Relaxed structures: C2/c Li3TaO4(001) on Fm-3m MgO(100)

1 cell of Li3TaO4(001) on 4 of MgO(100), with [110] along [011]; the film is strained by −0.7% and −1.1% in the plane and +1.0% along its normal. The learned potential PET-MAD placed the film on the substrate, for up to three pairs of terminations. DFT then relaxed up to 6 Å on each side of the interface, with the rest of the substrate held and the rest of the film rigid, and the same atoms of each slab alone.

The interface (30 Li, 36 Mg, 76 O and 10 Ta atoms), relaxed in r2SCAN+rVV10:
152
Lattice="5.9181 0 0 0 5.9181 0 0 0 51.2" pbc="T T F"
Mg 2.956 0 6.621
Mg 5.915 0 6.621
O 1.477 1.479 6.605
O 4.436 1.479 6.605
Mg 2.956 2.959 6.621
Mg 5.915 2.959 6.621
O 1.477 4.438 6.605
O 4.436 4.438 6.605
O 2.956 -0.001 8.728
O 5.915 -0.001 8.728
Mg 1.477 1.479 8.709
Mg 4.436 1.479 8.709
O 2.956 2.958 8.728
O 5.915 2.958 8.728
Mg 1.477 4.438 8.709
Mg 4.436 4.438 8.709
Mg 2.957 0 10.804
Mg 5.916 0 10.804
O 1.478 1.479 10.821
O 4.437 1.479 10.821
Mg 2.957 2.959 10.804
Mg 5.916 2.959 10.804
O 1.478 4.438 10.821
O 4.437 4.438 10.821
O 0 0 12.904
O 2.959 0 12.904
Mg 1.48 1.48 12.904
Mg 4.439 1.48 12.904
O 0 2.959 12.904
O 2.959 2.959 12.904
Mg 1.48 4.439 12.904
Mg 4.439 4.439 12.904
Mg 0 0 14.996
Mg 2.959 0 14.996
O 1.48 1.48 14.996
O 4.439 1.48 14.996
Mg 0 2.959 14.996
Mg 2.959 2.959 14.996
O 1.48 4.439 14.996
O 4.439 4.439 14.996
O 0 0 17.088
O 2.959 0 17.088
Mg 1.48 1.48 17.088
Mg 4.439 1.48 17.088
O 0 2.959 17.088
O 2.959 2.959 17.088
Mg 1.48 4.439 17.088
Mg 4.439 4.439 17.088
O 1.48 1.48 19.189
O 4.438 1.48 19.186
Mg 2.96 2.96 19.185
Mg 5.917 2.96 19.187
O 1.48 4.438 19.186
O 4.438 4.438 19.183
Mg 2.96 5.917 19.187
Mg 5.917 5.918 19.186
Mg 1.483 1.484 21.275
Mg 4.435 1.483 21.294
O 2.965 2.965 21.288
O 5.911 2.966 21.285
Mg 1.482 4.435 21.292
Mg 4.435 4.435 21.27
O 2.966 5.911 21.285
O 5.911 5.911 21.285
Mg 0.049 0.045 23.358
Mg 2.921 0.035 23.397
O 1.48 1.48 23.372
O 4.437 1.481 23.352
Mg 0.039 2.924 23.402
Mg 2.916 2.921 23.412
O 1.48 4.438 23.351
O 4.432 4.433 23.476
Li 1.407 1.369 25.449
Li 4.483 1.49 25.39
O 5.807 3.061 25.446
Li 1.491 4.47 25.444
O 3.054 5.81 25.445
O 5.869 5.878 25.485
O 3.01 3.019 25.572
Ta 4.531 4.539 25.563
O 1.522 1.505 27.501
Li 5.908 2.85 27.473
O 4.349 4.348 27.488
Li 2.909 5.874 27.538
Li 0.004 0.243 27.571
O 4.36 1.523 27.616
Ta 2.928 2.731 27.569
O 1.555 4.342 27.676
O 2.867 3.013 29.529
Li 4.636 1.469 29.634
Ta 1.261 4.43 29.638
Li 4.402 4.422 29.556
O 0.034 5.846 29.583
Li 1.37 1.464 29.749
O 0.031 3.01 29.692
O 2.851 5.83 29.749
Li 3.036 2.939 31.626
O 1.561 4.483 31.61
O 4.358 1.406 31.663
Li 5.669 2.927 31.721
Ta 3.143 5.892 31.712
O 1.529 1.365 31.825
O 4.387 4.49 31.766
Li 5.917 5.908 31.819
O 2.86 0.057 33.687
O 0.032 2.866 33.74
Li 1.463 4.43 33.693
Ta 1.47 1.656 33.797
O 2.868 2.907 33.841
Li 4.421 4.179 33.789
O 0.056 0.058 33.901
Li 4.43 1.547 33.879
O 1.397 1.375 35.765
O 4.51 4.439 35.829
Li 2.942 5.8 35.785
Li 2.953 3.169 35.878
O 1.424 4.486 35.926
Ta 5.903 5.694 35.869
O 4.51 1.373 35.981
Li 5.911 2.921 35.976
O 5.841 0.067 37.843
Li 1.452 1.44 37.85
O 2.982 2.856 37.897
Li 1.706 4.419 37.946
O 3.015 0.021 38.006
Ta 4.227 1.455 37.955
Li 4.341 4.41 38.042
O 5.811 2.867 38.059
O 4.516 1.512 39.918
Li 0.089 5.894 39.921
Ta 0.188 2.937 40.027
O 1.436 4.345 39.978
Li 2.743 5.873 40.035
O 1.409 1.506 40.077
Li 2.968 2.949 40.088
O 4.509 4.308 40.141
Li 4.428 1.457 41.923
O 5.838 3.008 41.991
O 3.015 5.802 42.046
Li 1.443 1.187 42.116
Li 1.488 4.508 42.105
O 3.023 2.941 42.214
Ta 4.474 4.612 42.158
O 5.851 5.872 42.179
Ta 2.855 2.706 44.111
O 4.394 4.339 44.061
O 1.534 1.381 44.154
Li 5.794 0.351 44.278
Li 5.895 3.018 44.427
Li 2.798 5.721 44.426
O 4.339 1.649 44.643
O 1.721 4.113 44.648

The strained slab of C2/c Li3TaO4(001) alone (30 Li, 40 O and 10 Ta atoms), relaxed in r2SCAN+rVV10:
80
Lattice="5.9181 0 0 0 5.9181 0 0 0 33.6" pbc="T T F"
O 5.639 3.232 6.979
O 3.04 5.713 7.005
Li 4.554 1.615 7.188
Li 1.466 4.347 7.187
Li 1.575 1.09 7.356
O 5.832 0.04 7.488
Ta 4.509 4.634 7.529
O 2.974 3.023 7.582
O 4.353 4.406 9.427
Li 0.001 0.232 9.525
O 1.517 1.482 9.466
Ta 2.895 2.74 9.485
O 4.352 1.548 9.599
Li 5.877 2.844 9.559
O 1.535 4.346 9.659
Li 2.939 5.892 9.725
O 2.861 3.041 11.501
Li 4.613 1.477 11.613
Ta 1.262 4.417 11.625
Li 4.399 4.405 11.562
O 0.037 5.842 11.574
Li 1.368 1.461 11.734
O 0.017 3.006 11.665
O 2.852 5.842 11.732
O 4.355 1.41 13.65
Li 3.033 2.943 13.613
O 1.558 4.487 13.596
Li 5.666 2.931 13.708
Ta 3.139 5.896 13.698
O 1.526 1.369 13.811
O 4.383 4.494 13.753
Li 5.913 5.912 13.805
O 2.856 0.061 15.673
O 0.029 2.87 15.726
Li 1.46 4.434 15.68
Ta 1.467 1.66 15.784
O 2.864 2.912 15.828
Li 4.418 4.183 15.775
O 0.053 0.062 15.888
Li 4.426 1.551 15.866
O 1.393 1.379 17.752
O 4.506 4.443 17.815
Li 2.938 5.805 17.771
Li 2.949 3.174 17.865
O 1.421 4.49 17.913
Ta 5.899 5.699 17.856
O 4.506 1.377 17.967
Li 5.908 2.925 17.963
O 5.838 0.071 19.829
Li 1.449 1.444 19.837
Ta 4.223 1.459 19.942
O 2.979 2.86 19.884
Li 1.702 4.423 19.932
O 3.012 0.025 19.992
O 5.807 2.872 20.046
Li 4.338 4.415 20.028
O 4.513 1.516 21.904
Li 0.085 5.898 21.907
Ta 0.185 2.941 22.013
O 1.432 4.349 21.965
Li 2.739 5.878 22.021
O 1.406 1.51 22.064
Li 2.965 2.953 22.075
O 4.506 4.312 22.128
Li 4.424 1.462 23.91
O 5.834 3.012 23.978
O 3.012 5.806 24.033
Li 1.439 1.191 24.103
Li 1.484 4.512 24.091
Ta 4.471 4.616 24.144
O 3.02 2.945 24.201
O 5.847 5.876 24.165
O 4.391 4.343 26.047
O 1.531 1.385 26.141
Ta 2.852 2.71 26.097
Li 5.79 0.355 26.265
Li 5.892 3.022 26.413
Li 2.795 5.725 26.412
O 4.335 1.653 26.629
O 1.717 4.117 26.634

The interface (30 Li, 36 Mg, 76 O and 10 Ta atoms), relaxed in r2SCAN+rVV10:
152
Lattice="5.9181 0 0 0 5.9181 0 0 0 51.2" pbc="T T F"
Mg 2.956 0 6.609
Mg 5.915 0 6.609
O 1.477 1.479 6.593
O 4.436 1.479 6.593
Mg 2.956 2.959 6.609
Mg 5.915 2.959 6.609
O 1.477 4.438 6.593
O 4.436 4.438 6.593
O 2.956 -0.001 8.716
O 5.915 -0.001 8.716
Mg 1.477 1.479 8.697
Mg 4.436 1.479 8.697
O 2.956 2.958 8.716
O 5.915 2.958 8.716
Mg 1.477 4.438 8.697
Mg 4.436 4.438 8.697
Mg 2.957 0 10.792
Mg 5.916 0 10.792
O 1.478 1.479 10.809
O 4.437 1.479 10.809
Mg 2.957 2.959 10.792
Mg 5.916 2.959 10.792
O 1.478 4.438 10.809
O 4.437 4.438 10.809
O 0 0 12.892
O 2.959 0 12.892
Mg 1.48 1.48 12.892
Mg 4.439 1.48 12.892
O 0 2.959 12.892
O 2.959 2.959 12.892
Mg 1.48 4.439 12.892
Mg 4.439 4.439 12.892
Mg 0 0 14.984
Mg 2.959 0 14.984
O 1.48 1.48 14.984
O 4.439 1.48 14.984
Mg 0 2.959 14.984
Mg 2.959 2.959 14.984
O 1.48 4.439 14.984
O 4.439 4.439 14.984
O 0 0 17.076
O 2.959 0 17.076
Mg 1.48 1.48 17.076
Mg 4.439 1.48 17.076
O 0 2.959 17.076
O 2.959 2.959 17.076
Mg 1.48 4.439 17.076
Mg 4.439 4.439 17.076
Mg 0.001 -0.001 19.173
Mg 2.958 -0.001 19.175
O 1.48 1.48 19.174
O 4.439 1.48 19.177
Mg 0.001 2.96 19.175
Mg 2.958 2.96 19.174
O 1.48 4.439 19.171
O 4.439 4.439 19.174
Mg 1.477 1.476 21.281
Mg 4.443 1.476 21.263
O 0.007 2.966 21.273
O 2.952 2.967 21.273
Mg 1.477 4.443 21.258
Mg 4.442 4.443 21.282
O 0.007 5.912 21.276
O 2.953 5.912 21.274
O 1.479 1.479 23.339
Mg 3.005 2.911 23.346
O 4.44 4.441 23.34
Mg 2.995 0.039 23.391
Mg 5.88 0.043 23.4
O 4.44 1.48 23.36
Mg 5.883 2.922 23.384
O 1.472 4.444 23.464
Li 1.514 1.465 25.428
Li 4.369 1.59 25.438
O 0.095 3.066 25.434
Li 4.445 4.4 25.384
O 2.845 5.817 25.433
O 2.918 3.006 25.473
Ta 1.571 4.337 25.55
O 0.062 5.867 25.56
Li 2.932 0.051 27.452
O 4.47 1.441 27.488
Li 5.833 2.973 27.539
O 1.391 4.53 27.477
Ta 5.699 0.037 27.558
Li 3.218 2.965 27.557
O 4.482 4.528 27.604
O 1.374 1.426 27.662
O 0.062 0.095 29.517
Ta 1.665 1.508 29.625
O 2.903 2.917 29.571
Li 1.552 4.465 29.55
Li 4.206 4.451 29.625
O 2.89 0.086 29.683
Li 4.441 1.51 29.731
O 0.061 2.894 29.74
Li 5.903 0.037 31.606
O 1.382 1.582 31.599
Ta 5.911 3.181 31.71
O 4.472 4.391 31.652
Li 2.943 5.703 31.701
O 4.496 1.583 31.814
Li 2.952 3.072 31.792
O 1.39 4.432 31.754
O 3.031 0.046 33.741
Li 1.464 1.407 33.697
O 5.837 2.899 33.678
O 5.864 0.093 33.839
Ta 4.425 1.301 33.782
Li 1.475 4.694 33.791
O 3.031 2.898 33.893
Li 4.433 4.445 33.889
O 4.363 1.592 35.755
Li 5.892 2.965 35.763
O 1.504 4.381 35.81
Li 0.228 0.025 35.858
O 1.538 1.546 35.918
Ta 2.749 2.979 35.867
Li 2.863 0.017 35.954
O 4.333 4.392 35.972
O 3.045 3.046 37.838
Li 1.234 1.491 37.95
Li 4.519 1.502 37.855
Ta 4.626 4.455 37.94
O 5.841 5.888 37.891
O 5.87 3.053 37.994
Li 1.482 4.471 38.047
O 3.012 5.847 38.053
Li 2.946 2.998 39.915
O 4.347 4.528 39.909
Ta 2.939 0.217 40.021
O 1.525 1.458 39.969
Li 5.917 2.768 40.037
Li 5.911 0.109 40.073
O 4.362 1.452 40.072
O 1.545 4.56 40.137
Li 4.494 4.333 41.896
O 2.869 5.874 41.983
Li 1.455 1.494 42.092
Li 4.394 1.737 42.119
O 0.101 3.026 42.055
O 2.947 3.039 42.171
Ta 1.534 4.257 42.156
O 0.013 5.864 42.213
Ta 5.694 0.124 44.111
O 4.355 1.43 44.145
O 1.468 4.546 44.055
Li 3.345 3.132 44.278
Li 2.764 0.207 44.371
Li 0.1 3.005 44.473
O 1.166 1.276 44.656
O 4.689 4.536 44.66

The strained slab of C2/c Li3TaO4(001) alone (30 Li, 40 O and 10 Ta atoms), relaxed in r2SCAN+rVV10:
80
Lattice="5.9181 0 0 0 5.9181 0 0 0 33.6" pbc="T T F"
O 0.073 3.244 6.961
O 2.723 5.653 6.972
Li 4.448 4.579 7.124
Li 1.648 1.337 7.224
Li 4.577 1.901 7.331
O 2.876 2.928 7.47
Ta 1.568 4.264 7.507
O 0.076 0.02 7.562
O 4.482 1.503 9.445
O 1.397 4.489 9.406
Li 2.937 0.016 9.526
Ta 5.699 0.091 9.461
Li 3.175 2.963 9.498
O 1.399 1.429 9.637
O 4.471 4.576 9.566
Li 5.788 3.049 9.728
O 0.087 0.104 11.478
Li 1.547 4.47 11.542
O 2.905 0.085 11.649
Ta 1.665 1.497 11.602
O 2.897 2.919 11.552
Li 4.216 4.471 11.594
Li 4.445 1.502 11.712
O 0.061 2.908 11.712
Li 5.904 0.042 13.582
O 1.383 1.587 13.575
O 4.473 4.396 13.628
Ta 5.911 3.186 13.686
O 1.39 4.438 13.73
Li 2.944 5.709 13.678
O 4.497 1.588 13.79
Li 2.952 3.077 13.768
O 3.032 0.051 15.717
Li 1.464 1.412 15.673
O 5.838 2.905 15.654
O 5.865 0.098 15.814
Ta 4.425 1.306 15.758
Li 1.475 4.7 15.767
O 3.032 2.903 15.869
Li 4.434 4.451 15.865
O 4.364 1.597 17.731
Li 5.893 2.97 17.739
Li 0.229 0.031 17.834
Ta 2.749 2.985 17.843
O 1.505 4.386 17.786
Li 2.864 0.022 17.93
O 1.538 1.551 17.894
O 4.333 4.398 17.948
Li 4.52 1.507 19.831
O 3.045 3.052 19.814
Li 1.235 1.496 19.926
Ta 4.627 4.461 19.916
O 5.842 5.893 19.867
O 5.871 3.059 19.97
Li 1.483 4.476 20.023
O 3.013 5.852 20.029
O 1.526 1.463 21.945
Li 2.946 3.003 21.891
O 4.348 4.534 21.884
Li 5.912 0.114 22.049
Ta 2.94 0.223 21.997
O 4.362 1.457 22.048
Li 5.917 2.773 22.012
O 1.545 4.565 22.113
Li 4.495 4.338 23.872
O 0.102 3.031 24.031
O 2.87 5.879 23.959
Li 1.455 1.499 24.068
Li 4.394 1.743 24.095
O 2.948 3.044 24.147
Ta 1.534 4.262 24.132
O 0.014 5.869 24.189
O 1.468 4.552 26.031
Ta 5.694 0.129 26.087
O 4.356 1.435 26.121
Li 2.765 0.213 26.347
Li 3.345 3.137 26.253
Li 0.101 3.01 26.449
O 1.166 1.282 26.632
O 4.689 4.541 26.636
